Relaxed structures from a DFT study of the etch step (*Ge)2(*SiH)GeH + HF(g) → (*Ge)2(*SiH)GeF + H2(g) (HF replacing H) on Si0.5Ge0.5(100)-(2×1), with one H on each dimer atom

They can include metastable forms and reference structures, such as a clean host or a free molecule. Learned potentials proposed many of the starting structures, and made any amorphous part.

A slab (FGe28H25Si28), relaxed in r2SCAN+rVV10 with the first 32 atoms held:
82
Lattice="11.0667 0 0 0 11.0667 0 0 0 27.5" pbc="T T F"
H 3.598 0.842 6.015
H 9.121 0.841 6.005
H 4.704 1.916 6.021
H 10.257 1.954 6.036
H 0.807 3.582 6.037
H 6.372 3.599 6.017
H 1.93 4.685 6.029
H 7.483 4.721 6.046
H 9.133 6.326 6.044
H 3.584 6.371 6
H 4.724 7.489 6.036
H 10.237 7.505 6.044
H 0.831 9.102 6.049
H 6.342 9.119 6.042
H 1.928 10.234 6.017
H 7.467 10.225 6.018
Ge 2.767 0 6.959
Ge 8.3 0 6.959
Si 0 2.767 6.959
Ge 5.533 2.767 6.959
Ge 2.767 5.533 6.959
Si 8.3 5.533 6.959
Si 0 8.3 6.959
Si 5.533 8.3 6.959
Si 1.383 1.383 8.343
Ge 6.917 1.383 8.343
Si 4.15 4.15 8.343
Ge 9.683 4.15 8.343
Si 1.383 6.917 8.343
Si 6.917 6.917 8.343
Ge 4.15 9.683 8.343
Ge 9.683 9.683 8.343
Si 2.725 2.807 9.675
Si 0.051 5.511 9.704
Ge 5.531 5.534 9.72
Ge 2.752 8.279 9.742
Si 8.259 8.304 9.686
Si 5.548 11.048 9.715
Ge 11.065 0.045 9.761
Ge 8.332 2.74 9.786
Ge 4.115 1.382 10.987
Ge 9.666 6.904 10.981
Si 1.368 4.124 11.135
Si 6.932 4.163 11.057
Si 1.396 9.703 11.058
Si 9.718 1.401 11.229
Ge 4.163 6.921 11.221
Ge 6.907 9.666 11.168
Si 8.276 5.552 12.347
Ge 5.533 2.777 12.363
Ge 11.055 8.323 12.361
Si 2.762 11.062 12.363
Si 0.041 2.76 12.585
Ge 2.73 5.49 12.613
Si 5.536 8.309 12.64
Ge 8.349 11.054 12.633
Si 1.454 1.286 13.842
Ge 9.639 4.251 13.829
Si 6.991 6.845 13.841
Si 4.081 9.776 13.837
Ge 6.822 1.422 13.922
Ge 1.288 6.984 13.924
Si 9.789 9.605 13.913
Ge 4.221 4.072 13.95
Si 4.987 0.458 15.116
Ge 7.766 3.335 15.112
Si 6.056 5.089 15.111
Si 10.522 6.054 15.131
Ge 8.799 7.785 15.118
Ge 2.269 8.87 15.122
Si 0.513 10.583 15.085
Ge 3.253 2.181 15.162
H 5.353 0.041 16.501
F 10.887 2.661 16.532
H 9.966 2.811 16.548
H 5.737 5.481 16.515
H 10.849 5.653 16.529
H 8.369 8.155 16.547
H 0.171 10.961 16.483
H 2.843 2.527 16.598
H 8.202 3.001 16.57
H 2.671 8.525 16.564

A slab (FGe28H25Si28), relaxed in r2SCAN+rVV10 with the first 32 atoms held:
82
Lattice="11.0667 0 0 0 11.0667 0 0 0 27.5" pbc="T T F"
H 3.598 0.842 6.015
H 9.121 0.841 6.005
H 4.704 1.916 6.021
H 10.257 1.954 6.036
H 0.807 3.582 6.037
H 6.372 3.599 6.017
H 1.93 4.685 6.029
H 7.483 4.721 6.046
H 9.133 6.326 6.044
H 3.584 6.371 6
H 4.724 7.489 6.036
H 10.237 7.505 6.044
H 0.831 9.102 6.049
H 6.342 9.119 6.042
H 1.928 10.234 6.017
H 7.467 10.225 6.018
Ge 2.767 0 6.959
Ge 8.3 0 6.959
Si 0 2.767 6.959
Ge 5.533 2.767 6.959
Ge 2.767 5.533 6.959
Si 8.3 5.533 6.959
Si 0 8.3 6.959
Si 5.533 8.3 6.959
Si 1.383 1.383 8.343
Ge 6.917 1.383 8.343
Si 4.15 4.15 8.343
Ge 9.683 4.15 8.343
Si 1.383 6.917 8.343
Si 6.917 6.917 8.343
Ge 4.15 9.683 8.343
Ge 9.683 9.683 8.343
Si 2.724 2.807 9.674
Si 0.049 5.513 9.702
Ge 5.534 5.534 9.722
Ge 2.755 8.278 9.742
Si 8.258 8.302 9.688
Si 5.55 11.046 9.714
Ge 11.064 0.047 9.76
Ge 8.333 2.741 9.787
Ge 4.116 1.381 10.982
Ge 9.665 6.9 10.986
Si 1.366 4.127 11.134
Si 6.936 4.165 11.062
Si 1.395 9.702 11.054
Si 9.715 1.399 11.23
Ge 4.165 6.92 11.222
Ge 6.906 9.665 11.17
Ge 5.533 2.774 12.358
Si 8.28 5.548 12.363
Ge 11.052 8.326 12.359
Si 2.768 11.056 12.355
Si 0.037 2.764 12.582
Ge 2.727 5.493 12.609
Si 5.54 8.305 12.646
Ge 8.346 11.052 12.634
Si 1.458 1.285 13.822
Si 4.078 9.774 13.838
Ge 6.818 1.421 13.922
Ge 4.221 4.075 13.937
Ge 9.642 4.249 13.856
Si 6.996 6.843 13.856
Ge 1.283 6.986 13.919
Si 9.78 9.6 13.915
Si 4.986 0.455 15.114
Ge 3.255 2.181 15.143
Ge 7.76 3.325 15.118
Si 6.05 5.082 15.109
Si 10.533 6.057 15.149
Ge 8.804 7.783 15.143
Ge 2.262 8.872 15.121
Si 0.509 10.589 15.07
H 5.346 0.045 16.502
H 5.703 5.466 16.506
H 10.911 5.652 16.531
H 0.165 11.002 16.463
H 2.831 2.527 16.578
H 8.162 2.976 16.582
H 8.38 8.17 16.563
H 2.662 8.529 16.564
H 8.282 4.509 17.488
F 8.373 5.398 17.751

A slab (FGe28H25Si28), relaxed in r2SCAN+rVV10 with the first 32 atoms held:
82
Lattice="11.0667 0 0 0 11.0667 0 0 0 27.5" pbc="T T F"
H 3.598 0.842 6.015
H 9.121 0.841 6.005
H 4.704 1.916 6.021
H 10.257 1.954 6.036
H 0.807 3.582 6.037
H 6.372 3.599 6.017
H 1.93 4.685 6.029
H 7.483 4.721 6.046
H 9.133 6.326 6.044
H 3.584 6.371 6
H 4.724 7.489 6.036
H 10.237 7.505 6.044
H 0.831 9.102 6.049
H 6.342 9.119 6.042
H 1.928 10.234 6.017
H 7.467 10.225 6.018
Ge 2.767 0 6.959
Ge 8.3 0 6.959
Si 0 2.767 6.959
Ge 5.533 2.767 6.959
Ge 2.767 5.533 6.959
Si 8.3 5.533 6.959
Si 0 8.3 6.959
Si 5.533 8.3 6.959
Si 1.383 1.383 8.343
Ge 6.917 1.383 8.343
Si 4.15 4.15 8.343
Ge 9.683 4.15 8.343
Si 1.383 6.917 8.343
Si 6.917 6.917 8.343
Ge 4.15 9.683 8.343
Ge 9.683 9.683 8.343
Si 2.723 2.807 9.673
Si 0.049 5.513 9.704
Ge 5.533 5.535 9.72
Ge 2.753 8.279 9.742
Si 8.259 8.302 9.688
Si 5.551 11.046 9.715
Ge 11.065 0.045 9.76
Ge 8.333 2.74 9.787
Ge 4.115 1.382 10.98
Ge 9.666 6.902 10.989
Si 1.368 4.128 11.134
Si 6.934 4.165 11.057
Si 1.394 9.7 11.058
Si 9.714 1.396 11.229
Ge 4.164 6.921 11.222
Ge 6.909 9.665 11.17
Ge 5.529 2.779 12.354
Si 8.279 5.545 12.358
Ge 11.045 8.332 12.369
Si 2.77 11.054 12.354
Si 0.041 2.759 12.578
Ge 2.727 5.495 12.614
Si 5.54 8.306 12.643
Ge 8.346 11.053 12.639
Si 1.46 1.281 13.821
Ge 9.645 4.243 13.847
Si 6.995 6.842 13.85
Si 4.083 9.775 13.838
Ge 6.815 1.428 13.911
Ge 4.221 4.074 13.942
Ge 1.284 6.989 13.924
Si 9.781 9.612 13.931
Si 4.993 0.458 15.113
Ge 3.257 2.176 15.142
Ge 7.765 3.328 15.117
Si 6.056 5.081 15.111
Si 10.524 6.056 15.138
Ge 8.798 7.787 15.136
Ge 2.268 8.876 15.122
Si 0.515 10.591 15.083
H 5.352 0.053 16.502
H 5.727 5.472 16.513
H 10.869 5.647 16.531
H 0.198 11.006 16.478
F 8.428 0.229 16.617
H 8.306 1.153 16.644
H 2.83 2.523 16.577
H 8.167 2.956 16.576
H 8.37 8.147 16.564
H 2.672 8.529 16.564

A slab (FGe28H25Si28), relaxed in r2SCAN+rVV10 with the first 32 atoms held:
82
Lattice="11.0667 0 0 0 11.0667 0 0 0 27.5" pbc="T T F"
H 3.598 0.842 6.015
H 9.121 0.841 6.005
H 4.704 1.916 6.021
H 10.257 1.954 6.036
H 0.807 3.582 6.037
H 6.372 3.599 6.017
H 1.93 4.685 6.029
H 7.483 4.721 6.046
H 9.133 6.326 6.044
H 3.584 6.371 6
H 4.724 7.489 6.036
H 10.237 7.505 6.044
H 0.831 9.102 6.049
H 6.342 9.119 6.042
H 1.928 10.234 6.017
H 7.467 10.225 6.018
Ge 2.767 0 6.959
Ge 8.3 0 6.959
Si 0 2.767 6.959
Ge 5.533 2.767 6.959
Ge 2.767 5.533 6.959
Si 8.3 5.533 6.959
Si 0 8.3 6.959
Si 5.533 8.3 6.959
Si 1.383 1.383 8.343
Ge 6.917 1.383 8.343
Si 4.15 4.15 8.343
Ge 9.683 4.15 8.343
Si 1.383 6.917 8.343
Si 6.917 6.917 8.343
Ge 4.15 9.683 8.343
Ge 9.683 9.683 8.343
Si 2.726 2.806 9.674
Si 0.051 5.511 9.703
Ge 5.532 5.534 9.719
Ge 2.753 8.279 9.742
Si 8.258 8.304 9.685
Si 5.549 11.047 9.715
Ge 11.066 0.045 9.76
Ge 8.334 2.74 9.787
Ge 4.115 1.382 10.988
Ge 9.667 6.904 10.981
Si 1.369 4.124 11.135
Si 6.932 4.163 11.056
Si 1.397 9.704 11.058
Si 9.719 1.4 11.229
Ge 4.162 6.919 11.221
Ge 6.907 9.666 11.168
Si 8.276 5.551 12.346
Ge 5.534 2.776 12.363
Ge 11.054 8.324 12.361
Si 2.763 11.062 12.364
Si 0.041 2.76 12.585
Ge 2.73 5.488 12.614
Si 5.536 8.308 12.64
Ge 8.348 11.055 12.633
Si 1.456 1.286 13.842
Ge 9.638 4.252 13.828
Si 6.991 6.844 13.84
Si 4.08 9.775 13.837
Ge 6.822 1.422 13.923
Ge 1.288 6.983 13.922
Si 9.788 9.608 13.914
Ge 4.222 4.069 13.95
Si 4.99 0.455 15.114
Ge 7.767 3.332 15.113
Si 6.058 5.086 15.108
Si 10.522 6.053 15.13
Ge 8.8 7.785 15.118
Ge 2.268 8.868 15.121
Si 0.515 10.581 15.084
Ge 3.256 2.176 15.161
H 5.354 0.035 16.5
F 10.961 2.679 16.498
H 10.04 2.816 16.53
H 5.736 5.483 16.51
H 10.852 5.652 16.527
H 8.372 8.151 16.547
H 0.173 10.96 16.484
H 2.847 2.523 16.597
H 8.213 2.995 16.566
H 2.671 8.521 16.563
